Relaxed structures from a DFT study of the aqueous equilibrium [Ta(C2H3O2)(OH)4(H2O)] + C2H4O2 ⇌ [Ta(C2H3O2)2(OH)3] + 2 H2O; ligand, in any protonation state: acetate

They can include metastable forms and fragments. Learned potentials proposed many of the starting structures.

A dissolved species (4 C, 9 H, 7 O and 1 Ta atoms, singlet), relaxed in B3LYP-D4 in a continuum of water:
21
pbc="F F F"
Ta 0.264 0.482 0.45
O 1.337 1.655 -1.046
C 0.947 0.928 -2.027
C 1.378 1.194 -3.424
O 0.187 -0.039 -1.704
H 2.438 0.904 -3.514
H 1.308 2.27 -3.635
H 0.779 0.613 -4.135
O -0.532 -0.24 2.351
C -1.173 -1.223 1.83
C -1.953 -2.174 2.665
O -1.071 -1.322 0.569
H -2.562 -2.837 2.038
H -2.583 -1.614 3.371
H -1.243 -2.774 3.257
O 1.657 -0.85 0.475
O 1.04 1.775 1.641
O -1.393 1.382 0.044
H 1.686 -1.702 0.014
H 1.603 2.492 1.308
H -2.116 1.083 -0.527

A dissolved species (4 C, 11 H, 8 O and 1 Ta atoms, singlet), relaxed in B3LYP-D4 in a continuum of water:
24
pbc="F F F"
Ta -0.342 -0.202 -1.745
O -1.668 -0.241 0.028
C -1.585 -0.155 1.271
C -2.797 -0.188 2.136
O -0.442 -0.004 1.872
H -3.076 0.857 2.358
H -3.629 -0.673 1.612
H -2.577 -0.689 3.088
O 3.121 0.267 -1.175
C 2.445 0.241 -0.134
C 3.068 0.401 1.226
O 1.152 0.075 -0.148
H 2.831 -0.483 1.84
H 2.623 1.275 1.727
H 4.155 0.525 1.151
O -1.699 -0.462 -3.094
O -0.293 -2.092 -1.31
O -0.707 1.694 -1.535
O 1.157 -0.099 -2.913
H 0.305 0.042 1.18
H -2.118 0.285 -3.549
H -0.713 -2.549 -0.567
H -1.245 2.128 -0.858
H 2.036 0.045 -2.46

A dissolved species (4 C, 11 H, 8 O and 1 Ta atoms, singlet), relaxed in B3LYP-D4 in a continuum of water:
24
pbc="F F F"
Ta 0.792 0.366 -1.177
O -1.15 0.593 -0.771
C -2.191 0.552 0.035
C -2.052 1.302 1.331
O -3.206 -0.059 -0.284
H -2.994 1.287 1.892
H -1.746 2.34 1.128
H -1.253 0.839 1.93
O 0.673 -0.766 0.758
C 0.394 -1.886 0.213
C 0.139 -3.109 1.023
O 0.318 -1.868 -1.054
H 0.292 -4.014 0.421
H -0.912 -3.079 1.356
H 0.778 -3.116 1.917
O 2.662 -0.042 -0.971
O 1.152 1.776 0.584
O 0.619 -0.237 -3.014
O 0.961 2.115 -2.025
H 3.129 -0.21 -0.139
H 1.077 1.319 1.44
H 0.569 2.551 0.648
H 0.715 0.438 -3.704
H 1.234 2.908 -1.54

A dissolved species with 12 outer waters (4 C, 33 H, 19 O and 1 Ta atoms, singlet), relaxed in B3LYP-D4 in a continuum of water:
57
pbc="F F F"
Ta -0.521 0.763 1.261
O 0.416 1.899 -0.373
C 0.123 1.055 -1.29
C 0.573 1.237 -2.692
O -0.546 0.054 -0.889
H 1.645 0.982 -2.733
H 0.468 2.291 -2.985
H 0.02 0.578 -3.371
O -1.256 -0.002 3.174
C -1.772 -1.069 2.691
C -2.433 -2.087 3.549
O -1.647 -1.202 1.433
H -3.145 -2.682 2.964
H -2.922 -1.607 4.406
H -1.646 -2.758 3.934
O 1.028 -0.403 1.346
O 0.123 2.166 2.337
O -2.225 1.483 0.753
H 1.204 -1.291 0.936
H 0.315 3.117 2.06
H -2.905 1.113 0.117
O -2.425 -3.679 -2.217
H -2.352 -4.612 -1.965
H -1.505 -3.319 -2.144
O 2.448 -0.45 3.759
H 1.941 -0.41 2.918
H 3.321 -0.101 3.528
O 1.701 -2.72 0.166
H 2.53 -2.384 -0.276
H 1.966 -3.467 0.723
O 3.461 0.764 0.393
H 3.316 1.698 0.144
H 2.602 0.47 0.763
O -4.026 0.459 -0.915
H -3.766 0.616 -1.836
H -3.928 -0.522 -0.78
O 2.257 -1.799 -3.505
H 2.079 -0.995 -4.014
H 1.404 -2.01 -3.056
O -3.666 -2.151 -0.275
H -3.25 -2.719 -0.968
H -2.945 -1.957 0.358
O 0.529 4.622 1.496
H -0.282 4.61 0.931
H 1.279 4.478 0.884
O 2.594 3.516 -0.19
H 2.899 3.945 -1.004
H 1.8 2.996 -0.446
O 3.727 -1.541 -1.157
H 3.268 -1.5 -2.028
H 3.664 -0.641 -0.763
O -1.889 4.258 0.184
H -2.033 3.299 0.346
H -1.875 4.347 -0.781
O 0.008 -2.445 -1.985
H -0.297 -1.556 -1.702
H 0.549 -2.74 -1.216

A dissolved species with 12 outer waters (4 C, 33 H, 19 O and 1 Ta atoms, singlet), relaxed in B3LYP-D4 in a continuum of water:
57
pbc="F F F"
Ta 0.298 0.621 0.406
O 1.179 1.797 -1.206
C 0.794 1.013 -2.14
C 1.079 1.296 -3.57
O 0.147 -0.007 -1.743
H 2.162 1.442 -3.697
H 0.583 2.24 -3.845
H 0.723 0.481 -4.21
O -0.339 -0.101 2.382
C -0.908 -1.161 1.95
C -1.469 -2.191 2.863
O -0.911 -1.291 0.686
H -2.334 -2.684 2.401
H -1.733 -1.752 3.833
H -0.685 -2.951 3.023
O 1.75 -0.653 0.377
O 1.063 1.996 1.478
O -1.446 1.339 0.054
H 1.737 -1.535 -0.076
H 1.758 2.659 1.172
H -2.198 0.897 -0.451
O -4.545 -1.218 0.89
H -4.329 -0.689 1.7
H -4.099 -2.069 1.02
O 4.043 0.035 -1.129
H 3.758 -0.492 -1.91
H 3.309 -0.102 -0.492
O -0.998 -3.445 -0.974
H -1.108 -2.779 -0.257
H -1.382 -4.269 -0.638
O -0.313 3.043 3.647
H 0.231 2.648 2.926
H -0.193 2.448 4.402
O -4.024 0.321 3.089
H -3.509 1.131 2.829
H -3.458 -0.142 3.725
O 4.279 2.722 -1.373
H 5.228 2.914 -1.336
H 4.212 1.732 -1.328
O 2.958 -1.628 -3.09
H 3.579 -2.225 -3.533
H 2.488 -2.191 -2.433
O -2.681 2.528 2.253
H -2.263 2.165 1.44
H -1.912 2.738 2.831
O -3.418 0.137 -1.219
H -2.974 -0.517 -1.808
H -3.834 -0.394 -0.496
O 1.703 -2.987 -1.02
H 0.76 -3.283 -1.05
H 2.203 -3.73 -0.649
O 2.872 3.741 0.718
H 3.496 3.926 1.436
H 3.425 3.378 -0.025
O -1.901 -1.558 -2.858
H -1.127 -0.992 -2.661
H -1.725 -2.354 -2.313

A dissolved species with 12 outer waters (4 C, 35 H, 20 O and 1 Ta atoms, singlet), relaxed in B3LYP-D4 in a continuum of water:
60
pbc="F F F"
Ta 1.695 -0.125 -1.573
O -0.112 -0.939 -0.497
C -0.344 -1.612 0.529
C -1.731 -1.929 0.966
O 0.615 -2.051 1.289
H -1.961 -1.294 1.837
H -2.448 -1.72 0.166
H -1.793 -2.977 1.289
O 4.795 -0.3 0.122
C 3.877 -0.886 0.72
C 4.082 -1.523 2.068
O 2.678 -0.986 0.223
H 3.79 -2.583 2.022
H 3.417 -1.033 2.797
H 5.124 -1.432 2.395
O 0.738 0.607 -3.053
O 1.698 -1.922 -2.24
O 1.22 1.33 -0.351
O 3.449 0.454 -2.049
H 1.518 -1.709 0.95
H 0.191 1.432 -3.025
H 1.206 -2.743 -1.968
H 0.46 1.349 0.284
H 4.142 0.259 -1.357
O 0.6 4.103 1.835
H 1.406 3.55 1.981
H 0.571 4.735 2.569
O -4.794 -0.445 2.103
H -4.256 -0.829 2.814
H -4.995 -1.197 1.525
O -0.912 2.744 -2.712
H -1.214 3.299 -3.446
H -0.404 3.335 -2.099
O -2.579 -1.391 -3.558
H -2.537 -0.631 -2.926
H -3.462 -1.343 -3.956
O -2.243 -3.687 -2.109
H -2.768 -3.574 -1.303
H -2.379 -2.849 -2.62
O 0.376 -4.142 -1.531
H 0.448 -4.272 -0.573
H -0.588 -3.976 -1.7
O -0.698 1.65 1.543
H -1.664 1.608 1.322
H -0.48 2.592 1.714
O 2.64 2.207 1.938
H 2.367 1.905 1.046
H 2.195 1.559 2.528
O -3.291 1.5 0.756
H -3.806 0.792 1.203
H -3.058 1.141 -0.132
O 0.955 0.412 3.34
H 1.107 -0.496 3.037
H 0.25 0.756 2.741
O 0.827 3.957 -1.009
H 0.617 4.274 -0.108
H 1.122 3.03 -0.842
O -2.272 0.563 -1.648
H -1.527 0.079 -1.238
H -1.86 1.371 -2.031

A dissolved species with 12 outer waters (4 C, 35 H, 20 O and 1 Ta atoms, singlet), relaxed in B3LYP-D4 in a continuum of water:
60
pbc="F F F"
Ta 0.265 -0.255 0.146
O -1.103 0.251 1.806
C -1.089 0.256 3.053
C -2.298 0.633 3.836
O -0.033 -0.088 3.73
H -2.899 1.359 3.274
H -2.901 -0.281 3.976
H -2.022 1.022 4.824
O 3.598 -1.148 0.933
C 2.878 -0.982 1.931
C 3.39 -1.193 3.329
O 1.629 -0.627 1.833
H 2.816 -2.009 3.796
H 3.213 -0.285 3.927
H 4.457 -1.442 3.327
O -0.935 0.021 -1.325
O -0.481 -2.007 0.57
O 0.671 1.617 0.39
O 1.768 -0.772 -0.925
H 0.719 -0.344 3.093
H -0.9 0.822 -1.915
H -1.283 -2.214 1.125
H 0.275 2.29 1.01
H 2.607 -0.943 -0.406
O -0.365 3.494 1.983
H -0.674 4.174 1.329
H -1.17 3.179 2.421
O 1.849 0.726 -3.288
H 0.965 1.154 -3.291
H 1.857 0.185 -2.466
O -0.961 -3.868 -1.449
H -1.058 -3.273 -2.231
H -0.678 -3.249 -0.739
O -1.064 5.319 0.082
H -2.007 5.284 -0.136
H -0.601 5.011 -0.736
O -1.217 -1.904 -3.376
H -0.405 -1.776 -3.92
H -1.15 -1.223 -2.672
O -2.67 -2.76 1.909
H -3.03 -3.329 1.182
H -3.309 -2.039 2.014
O 1.126 -1.466 -4.828
H 1.446 -0.651 -4.369
H 0.971 -1.193 -5.745
O 2.38 2.887 -1.352
H 1.834 2.412 -0.68
H 2.431 2.251 -2.092
O 1.256 -3.964 1.592
H 0.688 -3.239 1.25
H 1.604 -3.624 2.429
O -0.648 2.012 -3.086
H -1.297 2.09 -3.801
H -0.424 2.934 -2.804
O -3.343 -4.379 -0.201
H -2.526 -4.219 -0.741
H -4.075 -4.054 -0.746
O 0.276 4.394 -2.131
H 1.13 3.952 -1.866
H 0.517 5.07 -2.782
